Relaxed crystal structures

CuTaS3 (Pnma), relaxed in HSE06:
{"group": "Pnma", "cell": {"a": 9.644, "b": 3.514, "c": 11.92}, "sites": [["Cu", "4c", 0.2308, 0.25, 0.2152], ["Ta", "4c", 0.3934, 0.25, 0.8697], ["S", "4c", 0.2732, 0.25, 0.4044], ["S", "4c", 0.4213, 0.25, 0.0978], ["S", "4c", 0.4181, 0.25, 0.6809]]}

KCu2TaSe4 (Ama2), relaxed in HSE06:
{"group": "Ama2", "cell": {"a": 7.863, "b": 19.315, "c": 5.74}, "sites": [["K", "4b", 0.25, 0.817, 0.755], ["Ta", "4b", 0.25, 0.1083, -0.0104], ["Cu", "4a", 0, 0, 0.0071], ["Cu", "4b", 0.25, 0.1063, 0.4894], ["Se", "8c", 0.5005, 0.1077, 0.2326], ["Se", "4b", 0.25, 0.2087, 0.7446], ["Se", "4b", 0.25, 0.0043, 0.748]]}

K2CuTaSe4 (Fddd), relaxed in HSE06:
{"group": "Fddd", "origin": 2, "cell": {"a": 5.727, "b": 13.809, "c": 24.545}, "sites": [["Ta", "8a", 0.125, 0.125, 0.125], ["Cu", "8b", 0.625, 0.125, 0.125], ["K", "16g", 0.125, 0.125, 0.4446], ["Se", "32h", 0.3679, 0.0235, 0.1809]]}

Cs2CuTaSe4 (C2), relaxed in HSE06:
{"group": "C2", "cell": {"a": 7.975, "b": 12.958, "c": 5.835, "beta": 111.32}, "sites": [["Ta", "2a", 0, 0, 0], ["Cu", "2b", 0, 0.0026, 0.5], ["Cs", "2a", 0, 0.3574, 0], ["Cs", "2b", 0, 0.6468, 0.5], ["Se", "4c", 0.1873, 0.1069, 0.8557], ["Se", "4c", 0.1874, 0.8957, 0.3366]]}

Na2CuTaSe4 (P-42m), relaxed in HSE06:
{"group": "P-42m", "cell": {"a": 7.164, "c": 5.765}, "sites": [["Ta", "1a", 0, 0, 0], ["Cu", "1c", 0, 0, 0.5], ["Na", "2e", 0.5, 0, 0], ["Se", "4n", 0.1941, 0.1941, 0.2428]]}

Na2CuTaSe4 (Fddd), relaxed in HSE06:
{"group": "Fddd", "origin": 2, "cell": {"a": 5.721, "b": 13.033, "c": 23.312}, "sites": [["Cu", "8a", 0.125, 0.125, 0.125], ["Ta", "8b", 0.625, 0.125, 0.125], ["Na", "16g", 0.125, 0.125, 0.4353], ["Se", "32h", 0.3857, 0.0163, 0.1837]]}

Cu3TaSeS3 (R3m), relaxed in HSE06:
{"group": "R3m", "cell": {"a": 9.574, "c": 6.283}, "sites": [["Ta", "3a", 0, 0, 0], ["Se", "3a", 0, 0, 0.4015], ["Cu", "9b", 0.1361, 0.2722, 0.2491], ["S", "9b", 0.1303, 0.2606, -0.1143]]}

Cu3TaSeS3 (R3m), relaxed in HSE06:
{"group": "R3m", "cell": {"a": 8.022, "c": 9.552}, "sites": [["Ta", "3a", 0, 0, 0], ["Se", "3a", 0, 0, 0.2539], ["Cu", "9b", -0.1693, -0.3386, 0.1633], ["S", "9b", -0.1553, -0.3106, -0.0824]]}

K2CuTaSe4 (P-42m), relaxed in HSE06:
{"group": "P-42m", "cell": {"a": 8.058, "c": 5.788}, "sites": [["Ta", "1a", 0, 0, 0], ["Cu", "1c", 0, 0, 0.5], ["K", "2e", 0.5, 0, 0], ["Se", "4n", 0.1722, 0.1722, 0.2419]]}

Na2CuTaSe4 (I222), relaxed in HSE06:
{"group": "I222", "cell": {"a": 7.289, "b": 11.975, "c": 5.798}, "sites": [["Ta", "2a", 0, 0, 0], ["Cu", "2c", 0, 0, 0.5], ["Na", "4g", 0, 0.303, 0], ["Se", "8k", 0.1879, 0.1163, 0.2404]]}

Na2CuTaSe4 (Pma2), relaxed in HSE06:
{"group": "Pma2", "cell": {"a": 8.531, "b": 9.512, "c": 7.15}, "sites": [["Ta", "2c", 0.25, 0.2058, 0], ["Cu", "2a", 0, 0, 1.0109], ["Na", "2b", 0, 0.5, 0.0185], ["Na", "2c", 0.25, 0.1772, 0.4995], ["Se", "4d", 0.4801, 0.2166, 0.1964], ["Se", "2c", 0.25, 0.3997, 0.7856], ["Se", "2c", 0.25, 0.9874, 0.8265]]}

Li2CuTaSe4 (Pma2), relaxed in HSE06:
{"group": "Pma2", "cell": {"a": 8.339, "b": 8.592, "c": 6.305}, "sites": [["Ta", "2c", 0.25, 0.2289, 0], ["Cu", "2a", 0, 0, 0.0022], ["Li", "2b", 0, 0.5, 0.0052], ["Li", "2c", 0.25, 0.2226, 0.5], ["Se", "4d", 0.4844, 0.2372, 0.2226], ["Se", "2c", 0.25, 0.4521, 0.7725], ["Se", "2c", 0.25, 0.9963, 0.7845]]}
